Relaxed surfaces of Sn29La12Ni16Sb3Sr4 (Cmm2)

Miller indices refer to the conventional cell with roughly a = 9.1 Å, b = 9.1 Å, c = 36.7 Å. A slab's termination, or an adsorbate's site, needn't be the most stable one. Unless it was free, the lattice is the bulk crystal's, which may come from another functional.

A (001) slab (24 La, 32 Ni, 6 Sb, 58 Sn and 8 Sr atoms), relaxed in r2SCAN with the first 104 atoms held:
128
Lattice="6.4325 0 0 0.0463 12.8648 0 0 0 50.5503" pbc="T T F"
Sn 0 0 11.561
Sn 3.216 0 11.587
Sn 0.012 3.216 11.587
Sn 3.228 3.216 11.561
Sn 0.023 6.432 11.561
Sn 3.239 6.432 11.587
Sn 0.035 9.649 11.587
Sn 3.251 9.649 11.561
Ni 4.83 1.608 12.833
Ni 1.625 4.824 12.833
Ni 4.853 8.04 12.833
Ni 1.648 11.257 12.833
La 1.614 1.608 14.142
La 4.842 4.825 14.142
La 1.637 8.04 14.142
La 4.865 11.257 14.142
Sn 4.83 1.608 15.31
Sn 1.626 4.824 15.31
Sn 4.853 8.041 15.31
Sn 1.649 11.257 15.31
Sn 3.216 0 17.03
Sn 0.012 3.216 17.03
Sn 3.239 6.432 17.03
Sn 0.035 9.649 17.03
La 0 0 18.18
La 3.228 3.216 18.169
La 0.023 6.432 18.18
La 3.251 9.649 18.169
Ni 3.216 0 19.514
Ni 0.012 3.216 19.514
Ni 3.239 6.432 19.514
Ni 0.035 9.649 19.514
Sn 1.615 1.609 20.741
Sn 4.829 1.609 20.725
Sn 1.627 4.823 20.725
Sn 4.841 4.823 20.741
Sn 1.638 8.042 20.741
Sn 4.852 8.042 20.725
Sn 1.65 11.256 20.725
Sn 4.864 11.256 20.741
Ni 0 0 21.944
Ni 0.023 6.432 21.944
Ni 3.228 3.216 21.962
Ni 3.251 9.649 21.962
La 3.216 0 23.303
La 0.012 3.216 23.303
La 3.239 6.432 23.303
La 0.035 9.649 23.303
Sn 0 0 24.414
Sb 3.228 3.216 24.434
Sn 0.023 6.432 24.414
Sb 3.251 9.649 24.434
Sn 1.574 1.568 26.179
Sn 4.882 4.864 26.179
Sn 1.597 8.001 26.179
Sn 4.905 11.296 26.179
La 4.806 1.632 27.279
La 1.649 4.8 27.279
La 4.829 8.064 27.279
La 1.673 11.233 27.279
Ni 1.621 1.615 28.645
Ni 4.835 4.818 28.645
Ni 1.644 8.047 28.645
Ni 4.858 11.25 28.645
Sn 0 0 29.831
Sn 0.023 6.432 29.831
Sn 3.216 0 29.863
Sn 0.012 3.216 29.863
Sn 3.228 3.216 29.862
Sn 3.239 6.432 29.863
Sn 0.035 9.649 29.863
Sn 3.251 9.649 29.862
Ni 4.836 1.602 31.075
Ni 1.62 4.83 31.075
Ni 4.859 8.035 31.075
Ni 1.643 11.263 31.075
La 1.612 1.606 32.417
La 4.843 4.826 32.417
La 1.635 8.039 32.417
La 4.867 11.258 32.417
Sn 4.83 1.609 33.558
Sn 1.626 4.824 33.558
Sn 4.853 8.041 33.558
Sn 1.649 11.256 33.558
Sn 3.216 0 35.279
Sn 0.012 3.216 35.279
Sn 3.239 6.432 35.279
Sn 0.035 9.649 35.279
La 0 0 36.439
La 3.228 3.216 36.437
La 0.023 6.432 36.439
La 3.251 9.649 36.437
Ni 3.216 0 37.754
Ni 0.012 3.216 37.754
Ni 3.239 6.432 37.754
Ni 0.035 9.649 37.754
Sn 1.614 1.608 39.032
Sn 4.83 1.608 38.998
Sn 1.626 4.824 38.998
Sn 4.842 4.824 39.032
Sn 1.637 8.041 39.032
Sn 4.853 8.041 38.998
Sn 1.649 11.257 38.998
Sn 4.865 11.257 39.032
Sb 1.614 1.606 7.935
Sb 4.841 4.826 7.936
Sb 1.636 8.039 7.936
Sb 4.862 11.259 7.936
Sr 4.83 1.611 8.715
Sr 1.622 4.822 8.715
Sr 4.854 8.044 8.715
Sr 1.645 11.254 8.715
Ni 1.614 1.608 10.385
Ni 4.842 4.824 10.385
Ni 1.637 8.041 10.385
Ni 4.864 11.257 10.385
Ni 3.248 3.224 40.153
Ni 6.435 6.424 40.152
Ni 3.228 9.659 40.155
Ni 0.067 12.856 40.155
Sr 3.815 0.329 41.899
Sr 0.616 2.894 41.917
Sr 2.602 6.762 41.936
Sr 5.838 9.324 41.911
Sn 3.891 3.746 42.549
Sn 5.76 5.907 42.541
Sn 2.564 10.186 42.547
Sn 0.698 12.339 42.559

A (001) slab (24 La, 32 Ni, 6 Sb, 58 Sn and 8 Sr atoms), relaxed in r2SCAN with the first 64 atoms held:
128
Lattice="6.4325 0 0 0.0463 12.8648 0 0 0 50.5503" pbc="T T F"
Sn 0.698 12.339 6.741
Sn 3.891 3.746 6.751
Sn 5.76 5.907 6.76
Sn 2.564 10.186 6.753
Sr 3.815 0.329 7.401
Sr 0.616 2.894 7.383
Sr 2.602 6.762 7.364
Sr 5.838 9.324 7.389
Ni 3.248 3.224 9.147
Ni 6.435 6.424 9.148
Ni 3.228 9.659 9.145
Ni 0.067 12.856 9.145
Sn 1.614 1.608 10.269
Sn 4.83 1.608 10.302
Sn 1.626 4.824 10.302
Sn 4.842 4.824 10.269
Sn 1.637 8.041 10.269
Sn 4.853 8.041 10.302
Sn 1.649 11.257 10.302
Sn 4.865 11.257 10.269
Ni 3.216 0 11.546
Ni 0.012 3.216 11.546
Ni 3.239 6.432 11.546
Ni 0.035 9.649 11.546
La 0 0 12.862
La 3.228 3.216 12.864
La 0.023 6.432 12.862
La 3.251 9.649 12.864
Sn 3.216 0 14.021
Sn 0.012 3.216 14.021
Sn 3.239 6.432 14.021
Sn 0.035 9.649 14.021
Sn 4.83 1.609 15.742
Sn 1.626 4.824 15.742
Sn 4.853 8.041 15.742
Sn 1.649 11.256 15.742
La 1.612 1.606 16.884
La 4.843 4.826 16.884
La 1.635 8.039 16.884
La 4.867 11.258 16.884
Ni 4.836 1.602 18.225
Ni 1.62 4.83 18.225
Ni 4.859 8.035 18.225
Ni 1.643 11.263 18.225
Sn 3.216 0 19.437
Sn 0.012 3.216 19.437
Sn 3.228 3.216 19.439
Sn 3.239 6.432 19.437
Sn 0.035 9.649 19.437
Sn 3.251 9.649 19.439
Sn 0 0 19.469
Sn 0.023 6.432 19.469
Ni 1.621 1.615 20.655
Ni 4.835 4.818 20.655
Ni 1.644 8.047 20.655
Ni 4.858 11.25 20.655
La 4.806 1.632 22.021
La 1.649 4.8 22.021
La 4.829 8.064 22.021
La 1.673 11.233 22.021
Sn 1.574 1.568 23.122
Sn 4.882 4.864 23.122
Sn 1.597 8.001 23.122
Sn 4.905 11.296 23.122
Sn 0.001 0 24.884
Sb 3.229 3.216 24.861
Sn 0.023 6.433 24.884
Sb 3.251 9.648 24.861
La 3.217 0 25.995
La 0.012 3.216 25.994
La 3.239 6.432 25.995
La 0.035 9.649 25.994
Ni 3.228 3.216 27.335
Ni 3.251 9.648 27.334
Ni 0 0 27.356
Ni 0.024 6.432 27.356
Sn 1.616 1.61 28.555
Sn 4.829 1.61 28.572
Sn 1.628 4.822 28.572
Sn 4.841 4.822 28.556
Sn 1.639 8.042 28.555
Sn 4.852 8.042 28.571
Sn 1.651 11.255 28.572
Sn 4.864 11.255 28.555
Ni 3.217 0 29.786
Ni 0.012 3.216 29.788
Ni 3.24 6.433 29.786
Ni 0.035 9.648 29.787
La 0.001 0 31.119
La 3.229 3.216 31.132
La 0.024 6.432 31.119
La 3.252 9.648 31.132
Sn 3.217 0 32.267
Sn 0.013 3.216 32.268
Sn 3.24 6.432 32.267
Sn 0.035 9.648 32.268
Sn 4.83 1.608 33.989
Sn 1.628 4.824 33.99
Sn 4.853 8.04 33.989
Sn 1.651 11.256 33.989
La 1.615 1.608 35.127
La 4.844 4.823 35.127
La 1.638 8.041 35.127
La 4.867 11.256 35.126
Ni 4.833 1.608 36.458
Ni 1.627 4.824 36.458
Ni 4.856 8.04 36.458
Ni 1.649 11.256 36.457
Sn 0.002 -0.001 37.699
Sn 3.217 0 37.665
Sn 0.013 3.216 37.669
Sn 3.229 3.215 37.698
Sn 0.025 6.432 37.699
Sn 3.241 6.433 37.666
Sn 0.036 9.649 37.669
Sn 3.253 9.648 37.697
Ni 1.616 1.607 38.87
Ni 4.842 4.824 38.87
Ni 1.639 8.041 38.871
Ni 4.865 11.257 38.871
Sr 4.831 1.608 40.538
Sr 1.628 4.824 40.538
Sr 4.854 8.041 40.538
Sr 1.652 11.256 40.538
Sb 1.615 1.607 41.318
Sb 4.844 4.825 41.317
Sb 1.637 8.04 41.318
Sb 4.867 11.257 41.318

A (001) slab with H added as an adsorbate (1 H, 24 La, 32 Ni, 6 Sb, 58 Sn and 8 Sr atoms), relaxed in r2SCAN with the first 64 atoms held:
129
Lattice="6.4325 0 0 0.0463 12.8648 0 0 0 50.5503" pbc="T T F"
Sb 1.614 1.606 6.685
Sb 4.841 4.826 6.686
Sb 1.636 8.039 6.686
Sb 4.862 11.259 6.686
Sr 4.83 1.611 7.465
Sr 1.622 4.822 7.465
Sr 4.854 8.044 7.465
Sr 1.645 11.254 7.465
Ni 1.614 1.608 9.135
Ni 4.842 4.824 9.135
Ni 1.637 8.041 9.135
Ni 4.864 11.257 9.135
Sn 0 0 10.311
Sn 3.216 0 10.337
Sn 0.012 3.216 10.337
Sn 3.228 3.216 10.311
Sn 0.023 6.432 10.311
Sn 3.239 6.432 10.337
Sn 0.035 9.649 10.337
Sn 3.251 9.649 10.311
Ni 4.83 1.608 11.583
Ni 1.625 4.824 11.583
Ni 4.853 8.04 11.583
Ni 1.648 11.257 11.583
La 1.614 1.608 12.892
La 4.842 4.825 12.892
La 1.637 8.04 12.892
La 4.865 11.257 12.892
Sn 4.83 1.608 14.06
Sn 1.626 4.824 14.06
Sn 4.853 8.041 14.06
Sn 1.649 11.257 14.06
Sn 3.216 0 15.78
Sn 0.012 3.216 15.78
Sn 3.239 6.432 15.78
Sn 0.035 9.649 15.78
La 0 0 16.93
La 3.228 3.216 16.919
La 0.023 6.432 16.93
La 3.251 9.649 16.919
Ni 3.216 0 18.264
Ni 0.012 3.216 18.264
Ni 3.239 6.432 18.264
Ni 0.035 9.649 18.264
Sn 1.615 1.609 19.491
Sn 4.829 1.609 19.475
Sn 1.627 4.823 19.475
Sn 4.841 4.823 19.491
Sn 1.638 8.042 19.491
Sn 4.852 8.042 19.475
Sn 1.65 11.256 19.475
Sn 4.864 11.256 19.491
Ni 0 0 20.694
Ni 3.228 3.216 20.712
Ni 0.023 6.432 20.694
Ni 3.251 9.649 20.712
La 3.216 0 22.053
La 0.012 3.216 22.053
La 3.239 6.432 22.053
La 0.035 9.649 22.053
Sn 0 0 23.164
Sb 3.228 3.216 23.184
Sn 0.023 6.432 23.164
Sb 3.251 9.649 23.184
Sn 1.573 1.567 24.922
Sn 4.883 4.864 24.922
Sn 1.597 7.999 24.921
Sn 4.906 11.297 24.922
La 4.805 1.631 26.015
La 1.649 4.799 26.016
La 4.829 8.063 26.014
La 1.672 11.231 26.017
Ni 1.622 1.615 27.389
Ni 4.833 4.816 27.389
Ni 1.642 8.043 27.388
Ni 4.857 11.246 27.389
Sn 3.217 0 28.597
Sn 6.432 -0.001 28.568
Sn 0.012 3.216 28.597
Sn 3.228 3.215 28.606
Sn 3.237 6.43 28.598
Sn 6.454 6.43 28.573
Sn 3.249 9.644 28.602
Sn 6.465 9.643 28.599
Ni 4.839 1.6 29.82
Ni 1.618 4.829 29.823
Ni 4.854 8.031 29.824
Ni 1.641 11.26 29.813
La 1.613 1.603 31.15
La 4.842 4.825 31.154
La 1.629 8.037 31.157
La 4.866 11.257 31.15
Sn 4.831 1.617 32.299
Sn 1.624 4.822 32.301
Sn 4.844 8.03 32.303
Sn 1.646 11.254 32.289
Sn 0.023 3.213 34.036
Sn 3.233 6.419 34.037
Sn 6.464 9.645 34.013
Sn 3.26 12.861 34.008
La 3.243 3.208 35.143
La 3.237 9.64 35.148
La 0.053 12.862 35.144
La 6.449 6.43 35.152
Ni 0.037 3.251 36.511
Ni 3.209 6.375 36.51
Ni 6.442 9.693 36.48
Ni 3.304 12.828 36.472
Sn 1.665 1.562 37.698
Sn 4.893 1.611 37.695
Sn 4.796 8.02 37.66
Sn 1.586 8.069 37.7
Sn 1.657 11.256 37.732
Sn 1.616 4.814 37.787
Sn 4.836 4.811 37.831
Sn 4.859 11.247 37.793
Ni 3.25 3.168 38.867
Ni 6.416 6.461 38.867
Ni 3.215 9.622 38.875
Ni 0.095 12.851 38.892
Sr 5.982 9.283 40.542
Sr 3.79 0.274 40.587
Sr 2.674 6.752 40.581
Sr 0.662 2.792 40.655
Sn 3.925 3.701 41.24
Sn 5.828 5.832 41.231
Sn 2.743 10.127 41.33
Sn 0.705 12.278 41.294
H 1.641 8.739 41.864

A (001) slab with H added as an adsorbate (1 H, 24 La, 32 Ni, 6 Sb, 58 Sn and 8 Sr atoms), relaxed in r2SCAN with the first 64 atoms held:
129
Lattice="6.4325 0 0 0.0463 12.8648 0 0 0 50.5503" pbc="T T F"
Sb 1.614 1.606 6.685
Sb 4.841 4.826 6.686
Sb 1.636 8.039 6.686
Sb 4.862 11.259 6.686
Sr 4.83 1.611 7.465
Sr 1.622 4.822 7.465
Sr 4.854 8.044 7.465
Sr 1.645 11.254 7.465
Ni 1.614 1.608 9.135
Ni 4.842 4.824 9.135
Ni 1.637 8.041 9.135
Ni 4.864 11.257 9.135
Sn 0 0 10.311
Sn 3.216 0 10.337
Sn 0.012 3.216 10.337
Sn 3.228 3.216 10.311
Sn 0.023 6.432 10.311
Sn 3.239 6.432 10.337
Sn 0.035 9.649 10.337
Sn 3.251 9.649 10.311
Ni 4.83 1.608 11.583
Ni 1.625 4.824 11.583
Ni 4.853 8.04 11.583
Ni 1.648 11.257 11.583
La 1.614 1.608 12.892
La 4.842 4.825 12.892
La 1.637 8.04 12.892
La 4.865 11.257 12.892
Sn 4.83 1.608 14.06
Sn 1.626 4.824 14.06
Sn 4.853 8.041 14.06
Sn 1.649 11.257 14.06
Sn 3.216 0 15.78
Sn 0.012 3.216 15.78
Sn 3.239 6.432 15.78
Sn 0.035 9.649 15.78
La 0 0 16.93
La 3.228 3.216 16.919
La 0.023 6.432 16.93
La 3.251 9.649 16.919
Ni 3.216 0 18.264
Ni 0.012 3.216 18.264
Ni 3.239 6.432 18.264
Ni 0.035 9.649 18.264
Sn 1.615 1.609 19.491
Sn 4.829 1.609 19.475
Sn 1.627 4.823 19.475
Sn 4.841 4.823 19.491
Sn 1.638 8.042 19.491
Sn 4.852 8.042 19.475
Sn 1.65 11.256 19.475
Sn 4.864 11.256 19.491
Ni 0 0 20.694
Ni 3.228 3.216 20.712
Ni 0.023 6.432 20.694
Ni 3.251 9.649 20.712
La 3.216 0 22.053
La 0.012 3.216 22.053
La 3.239 6.432 22.053
La 0.035 9.649 22.053
Sn 0 0 23.164
Sb 3.228 3.216 23.184
Sn 0.023 6.432 23.164
Sb 3.251 9.649 23.184
Sn 1.569 1.571 24.922
Sn 4.879 4.868 24.921
Sn 1.594 8.003 24.921
Sn 4.902 11.3 24.922
La 4.804 1.635 26.015
La 1.648 4.803 26.015
La 4.829 8.065 26.015
La 1.672 11.234 26.017
Ni 1.625 1.619 27.389
Ni 4.837 4.817 27.389
Ni 1.644 8.043 27.387
Ni 4.86 11.246 27.389
Sn 0 0.003 28.565
Sn 3.221 0.003 28.596
Sn 0.016 3.22 28.598
Sn 3.23 3.221 28.606
Sn 0.024 6.432 28.575
Sn 3.24 6.43 28.599
Sn 0.036 9.643 28.599
Sn 3.251 9.645 28.601
Ni 4.842 1.605 29.819
Ni 1.622 4.833 29.831
Ni 4.858 8.034 29.825
Ni 1.644 11.265 29.808
La 1.617 1.608 31.147
La 4.865 11.258 31.15
La 4.851 4.828 31.158
La 1.634 8.036 31.159
Sn 4.837 1.624 32.298
Sn 1.633 4.823 32.311
Sn 4.848 8.035 32.306
Sn 1.648 11.266 32.282
Sn 0.031 3.21 34.04
Sn 0.053 9.646 34.003
Sn 3.27 12.862 34
Sn 3.259 6.408 34.05
La 0.044 6.425 35.15
La 3.257 9.648 35.138
La 0.018 0.013 35.16
La 3.254 3.188 35.179
Ni 0.027 3.228 36.517
Ni 3.232 6.369 36.528
Ni 6.415 9.705 36.462
Ni 3.255 12.853 36.461
Sn 4.886 1.591 37.744
Sn 4.843 8.02 37.652
Sn 1.613 8.095 37.664
Sn 1.655 11.245 37.703
Sn 1.675 1.582 37.789
Sn 1.624 4.797 37.786
Sn 4.892 4.827 37.834
Sn 4.839 11.293 37.761
Ni 3.271 9.636 38.831
Ni 3.309 3.215 38.906
Ni 0.048 6.498 38.871
Ni 0.105 12.816 38.896
Sr 2.905 6.731 40.43
Sr 6.122 9.448 40.449
Sr 1.002 2.925 40.848
Sr 4.253 0.359 40.916
Sn 4.263 3.786 41.194
Sn 1.156 12.432 41.155
Sn 6.082 5.992 41.301
Sn 2.838 10.082 41.28
H 4.396 10.843 41.922

A (001) slab with H added as an adsorbate (1 H, 24 La, 32 Ni, 6 Sb, 58 Sn and 8 Sr atoms), relaxed in r2SCAN with the first 64 atoms held:
129
Lattice="6.4325 0 0 0.0463 12.8648 0 0 0 50.5503" pbc="T T F"
Sn 0.698 12.339 6.741
Sn 3.891 3.746 6.751
Sn 5.76 5.907 6.76
Sn 2.564 10.186 6.753
Sr 3.815 0.329 7.401
Sr 0.616 2.894 7.383
Sr 2.602 6.762 7.364
Sr 5.838 9.324 7.389
Ni 3.248 3.224 9.147
Ni 6.435 6.424 9.148
Ni 3.228 9.659 9.145
Ni 0.067 12.856 9.145
Sn 1.614 1.608 10.269
Sn 4.83 1.608 10.302
Sn 1.626 4.824 10.302
Sn 4.842 4.824 10.269
Sn 1.637 8.041 10.269
Sn 4.853 8.041 10.302
Sn 1.649 11.257 10.302
Sn 4.865 11.257 10.269
Ni 3.216 0 11.546
Ni 0.012 3.216 11.546
Ni 3.239 6.432 11.546
Ni 0.035 9.649 11.546
La 0 0 12.862
La 3.228 3.216 12.864
La 0.023 6.432 12.862
La 3.251 9.649 12.864
Sn 3.216 0 14.021
Sn 0.012 3.216 14.021
Sn 3.239 6.432 14.021
Sn 0.035 9.649 14.021
Sn 4.83 1.609 15.742
Sn 1.626 4.824 15.742
Sn 4.853 8.041 15.742
Sn 1.649 11.256 15.742
La 1.612 1.606 16.884
La 4.843 4.826 16.884
La 1.635 8.039 16.884
La 4.867 11.258 16.884
Ni 4.836 1.602 18.225
Ni 1.62 4.83 18.225
Ni 4.859 8.035 18.225
Ni 1.643 11.263 18.225
Sn 3.216 0 19.437
Sn 0.012 3.216 19.437
Sn 3.228 3.216 19.439
Sn 3.239 6.432 19.437
Sn 0.035 9.649 19.437
Sn 3.251 9.649 19.439
Sn 0 0 19.469
Sn 0.023 6.432 19.469
Ni 1.621 1.615 20.655
Ni 4.835 4.818 20.655
Ni 1.644 8.047 20.655
Ni 4.858 11.25 20.655
La 4.806 1.632 22.021
La 1.649 4.8 22.021
La 4.829 8.064 22.021
La 1.673 11.233 22.021
Sn 1.574 1.568 23.122
Sn 4.882 4.864 23.122
Sn 1.597 8.001 23.122
Sn 4.905 11.296 23.122
Sn 0.001 0 24.882
Sb 3.228 3.216 24.861
Sn 0.024 6.433 24.882
Sb 3.25 9.649 24.86
La 3.216 0 25.982
La 0.012 3.217 25.982
La 3.24 6.433 25.982
La 0.034 9.648 25.982
Ni 3.228 3.218 27.335
Ni 3.251 9.649 27.334
Ni 0 0.001 27.353
Ni 0.024 6.434 27.353
Sn 1.615 1.61 28.55
Sn 4.828 1.61 28.566
Sn 1.627 4.825 28.566
Sn 4.84 4.825 28.551
Sn 1.638 8.043 28.551
Sn 4.853 8.043 28.566
Sn 1.649 11.255 28.565
Sn 4.864 11.255 28.551
Ni 3.216 0 29.788
Ni 0.011 3.217 29.787
Ni 3.239 6.434 29.791
Ni 0.035 9.649 29.792
La 6.431 0 31.11
La 3.227 3.217 31.124
La 0.024 6.434 31.113
La 3.25 9.648 31.124
Sn 3.213 0.001 32.267
Sn 6.442 3.216 32.267
Sn 3.24 6.432 32.272
Sn 0.034 9.649 32.273
Sn 4.83 1.606 33.989
Sn 1.622 4.826 33.993
Sn 4.852 8.043 34
Sn 1.651 11.256 33.995
La 1.635 8.039 35.131
La 1.616 1.612 35.153
La 4.835 4.816 35.152
La 4.866 11.261 35.159
Ni 4.825 1.599 36.456
Ni 1.609 4.823 36.46
Ni 4.858 8.033 36.468
Ni 1.645 11.26 36.462
Sn 0.007 0.009 37.734
Sn 3.212 0 37.681
Sn 3.219 3.214 37.71
Sn 6.435 3.209 37.678
Sn 0.023 6.432 37.731
Sn 3.235 6.426 37.673
Sn 0.036 9.65 37.677
Sn 3.246 9.64 37.703
Ni 1.617 1.616 38.898
Ni 4.833 4.814 38.895
Ni 1.64 8.04 38.884
Ni 4.863 11.259 38.888
Sr 4.731 1.651 40.537
Sr 1.637 4.777 40.536
Sr 1.7 11.197 40.548
Sr 4.852 8.069 40.556
Sb 4.866 4.879 41.336
Sb 1.636 7.984 41.328
Sb 4.909 11.28 41.334
Sb 1.478 1.513 41.392
H 2.696 2.724 41.862

A (001) slab with H added as an adsorbate (1 H, 24 La, 32 Ni, 6 Sb, 58 Sn and 8 Sr atoms), relaxed in r2SCAN with the first 64 atoms held:
129
Lattice="6.4325 0 0 0.0463 12.8648 0 0 0 50.5503" pbc="T T F"
Sb 1.614 1.606 6.685
Sb 4.841 4.826 6.686
Sb 1.636 8.039 6.686
Sb 4.862 11.259 6.686
Sr 4.83 1.611 7.465
Sr 1.622 4.822 7.465
Sr 4.854 8.044 7.465
Sr 1.645 11.254 7.465
Ni 1.614 1.608 9.135
Ni 4.842 4.824 9.135
Ni 1.637 8.041 9.135
Ni 4.864 11.257 9.135
Sn 0 0 10.311
Sn 3.216 0 10.337
Sn 0.012 3.216 10.337
Sn 3.228 3.216 10.311
Sn 0.023 6.432 10.311
Sn 3.239 6.432 10.337
Sn 0.035 9.649 10.337
Sn 3.251 9.649 10.311
Ni 4.83 1.608 11.583
Ni 1.625 4.824 11.583
Ni 4.853 8.04 11.583
Ni 1.648 11.257 11.583
La 1.614 1.608 12.892
La 4.842 4.825 12.892
La 1.637 8.04 12.892
La 4.865 11.257 12.892
Sn 4.83 1.608 14.06
Sn 1.626 4.824 14.06
Sn 4.853 8.041 14.06
Sn 1.649 11.257 14.06
Sn 3.216 0 15.78
Sn 0.012 3.216 15.78
Sn 3.239 6.432 15.78
Sn 0.035 9.649 15.78
La 0 0 16.93
La 3.228 3.216 16.919
La 0.023 6.432 16.93
La 3.251 9.649 16.919
Ni 3.216 0 18.264
Ni 0.012 3.216 18.264
Ni 3.239 6.432 18.264
Ni 0.035 9.649 18.264
Sn 1.615 1.609 19.491
Sn 4.829 1.609 19.475
Sn 1.627 4.823 19.475
Sn 4.841 4.823 19.491
Sn 1.638 8.042 19.491
Sn 4.852 8.042 19.475
Sn 1.65 11.256 19.475
Sn 4.864 11.256 19.491
Ni 0 0 20.694
Ni 3.228 3.216 20.712
Ni 0.023 6.432 20.694
Ni 3.251 9.649 20.712
La 3.216 0 22.053
La 0.012 3.216 22.053
La 3.239 6.432 22.053
La 0.035 9.649 22.053
Sn 0 0 23.164
Sb 3.228 3.216 23.184
Sn 0.023 6.432 23.164
Sb 3.251 9.649 23.184
Sn 1.582 1.558 24.922
Sn 4.89 4.856 24.923
Sn 1.604 7.992 24.921
Sn 4.914 11.288 24.921
La 4.813 1.623 26.013
La 1.655 4.793 26.017
La 4.835 8.057 26.015
La 1.68 11.224 26.016
Ni 1.623 1.602 27.39
Ni 4.839 4.807 27.39
Ni 1.65 8.038 27.388
Ni 4.862 11.238 27.388
Sn 0.015 3.205 28.598
Sn 3.234 3.202 28.602
Sn 0.028 6.423 28.57
Sn 3.246 6.425 28.599
Sn 0.041 9.638 28.599
Sn 3.257 9.637 28.605
Sn 0.05 12.85 28.573
Sn 3.268 12.854 28.599
Ni 4.843 1.588 29.824
Ni 1.627 4.818 29.814
Ni 4.867 8.025 29.826
Ni 1.65 11.251 29.824
La 1.611 1.592 31.148
La 4.847 4.818 31.151
La 1.635 8.033 31.158
La 4.868 11.25 31.156
Sn 4.818 1.608 32.304
Sn 1.62 4.823 32.29
Sn 4.847 8.041 32.306
Sn 1.642 11.263 32.304
Sn 0.053 3.172 34.009
Sn 3.277 6.379 34.018
Sn 0.062 9.624 34.034
Sn 3.308 12.812 34.037
La 0.059 6.393 35.14
La 3.259 3.166 35.197
La 3.266 9.612 35.156
La 0.094 12.855 35.175
Ni 0.028 3.199 36.47
Ni 3.179 6.379 36.481
Ni 6.457 9.681 36.508
Ni 3.266 12.83 36.507
Sn 4.852 7.97 37.63
Sn 4.904 1.575 37.719
Sn 4.872 4.827 37.715
Sn 1.593 8.017 37.729
Sn 1.67 1.599 37.813
Sn 1.607 4.764 37.784
Sn 1.691 11.214 37.764
Sn 4.868 11.256 37.814
Ni 3.318 3.209 38.873
Ni 6.435 6.407 38.918
Ni 3.286 9.564 38.852
Ni 0.138 12.812 38.912
Sr 3.072 6.63 40.406
Sr 6.179 9.27 40.462
Sr 4.268 0.302 40.881
Sn 4.472 3.671 41.031
Sr 1.313 2.75 41.136
Sn 1.134 12.2 41.169
Sn 2.97 10.049 41.304
Sn 6.33 5.824 41.362
H 3.681 2.402 42.27

A (001) slab (24 La, 32 Ni, 6 Sb, 58 Sn and 8 Sr atoms), relaxed in r2SCAN with the first 64 atoms held:
128
Lattice="6.4325 0 0 0.0463 12.8648 0 0 0 50.5503" pbc="T T F"
Sb 1.614 1.606 6.685
Sb 4.841 4.826 6.686
Sb 1.636 8.039 6.686
Sb 4.862 11.259 6.686
Sr 4.83 1.611 7.465
Sr 1.622 4.822 7.465
Sr 4.854 8.044 7.465
Sr 1.645 11.254 7.465
Ni 1.614 1.608 9.135
Ni 4.842 4.824 9.135
Ni 1.637 8.041 9.135
Ni 4.864 11.257 9.135
Sn 0 0 10.311
Sn 3.216 0 10.337
Sn 0.012 3.216 10.337
Sn 3.228 3.216 10.311
Sn 0.023 6.432 10.311
Sn 3.239 6.432 10.337
Sn 0.035 9.649 10.337
Sn 3.251 9.649 10.311
Ni 4.83 1.608 11.583
Ni 1.625 4.824 11.583
Ni 4.853 8.04 11.583
Ni 1.648 11.257 11.583
La 1.614 1.608 12.892
La 4.842 4.825 12.892
La 1.637 8.04 12.892
La 4.865 11.257 12.892
Sn 4.83 1.608 14.06
Sn 1.626 4.824 14.06
Sn 4.853 8.041 14.06
Sn 1.649 11.257 14.06
Sn 3.216 0 15.78
Sn 0.012 3.216 15.78
Sn 3.239 6.432 15.78
Sn 0.035 9.649 15.78
La 0 0 16.93
La 3.228 3.216 16.919
La 0.023 6.432 16.93
La 3.251 9.649 16.919
Ni 3.216 0 18.264
Ni 0.012 3.216 18.264
Ni 3.239 6.432 18.264
Ni 0.035 9.649 18.264
Sn 1.615 1.609 19.491
Sn 4.829 1.609 19.475
Sn 1.627 4.823 19.475
Sn 4.841 4.823 19.491
Sn 1.638 8.042 19.491
Sn 4.852 8.042 19.475
Sn 1.65 11.256 19.475
Sn 4.864 11.256 19.491
Ni 0 0 20.694
Ni 3.228 3.216 20.712
Ni 0.023 6.432 20.694
Ni 3.251 9.649 20.712
La 3.216 0 22.053
La 0.012 3.216 22.053
La 3.239 6.432 22.053
La 0.035 9.649 22.053
Sn 0 0 23.164
Sb 3.228 3.216 23.184
Sn 0.023 6.432 23.164
Sb 3.251 9.649 23.184
Sn 1.563 1.585 24.922
Sn 4.872 4.882 24.923
Sn 1.586 8.017 24.921
Sn 4.895 11.315 24.923
La 4.803 1.651 26.017
La 1.647 4.818 26.018
La 4.827 8.083 26.016
La 1.67 11.251 26.019
Ni 1.634 1.642 27.388
Ni 4.846 4.842 27.391
Ni 1.654 8.071 27.388
Ni 4.869 11.274 27.391
Sn 0.009 0.029 28.571
Sn 3.225 0.025 28.599
Sn 0.021 3.24 28.599
Sn 3.237 3.244 28.608
Sn 0.031 6.46 28.575
Sn 3.246 6.454 28.599
Sn 0.041 9.668 28.599
Sn 3.259 9.674 28.605
Ni 4.846 1.628 29.823
Ni 1.625 4.857 29.823
Ni 4.862 8.059 29.824
Ni 1.648 11.289 29.816
La 1.629 1.635 31.156
La 4.858 4.858 31.156
La 1.644 8.072 31.157
La 4.881 11.291 31.155
Sn 4.854 1.647 32.303
Sn 1.646 4.854 32.301
Sn 4.864 8.068 32.305
Sn 1.669 11.287 32.293
Sn 3.221 0.048 34.017
Sn 0.023 3.274 34.034
Sn 3.237 6.475 34.035
Sn 0.04 9.7 34.018
La 0.023 0.055 35.143
La 3.248 3.256 35.145
La 0.025 6.489 35.148
La 3.251 9.693 35.141
Ni 3.274 0.005 36.487
Ni 0.065 3.319 36.506
Ni 3.223 6.44 36.508
Ni 6.445 9.758 36.488
Sn 1.695 1.629 37.704
Sn 4.908 1.683 37.674
Sn 1.592 8.131 37.701
Sn 4.811 8.078 37.67
Sn 1.666 11.312 37.75
Sn 1.64 4.881 37.789
Sn 4.859 4.88 37.819
Sn 4.879 11.313 37.815
Ni 0.064 0.072 38.879
Ni 3.285 3.244 38.878
Ni 6.435 6.521 38.877
Ni 3.226 9.688 38.878
Sr 3.861 0.4 40.604
Sr 0.663 2.928 40.612
Sr 2.68 6.833 40.585
Sr 5.912 9.367 40.574
Sn 3.946 3.815 41.251
Sn 5.842 5.956 41.268
Sn 2.644 10.244 41.28
Sn 0.753 12.376 41.263
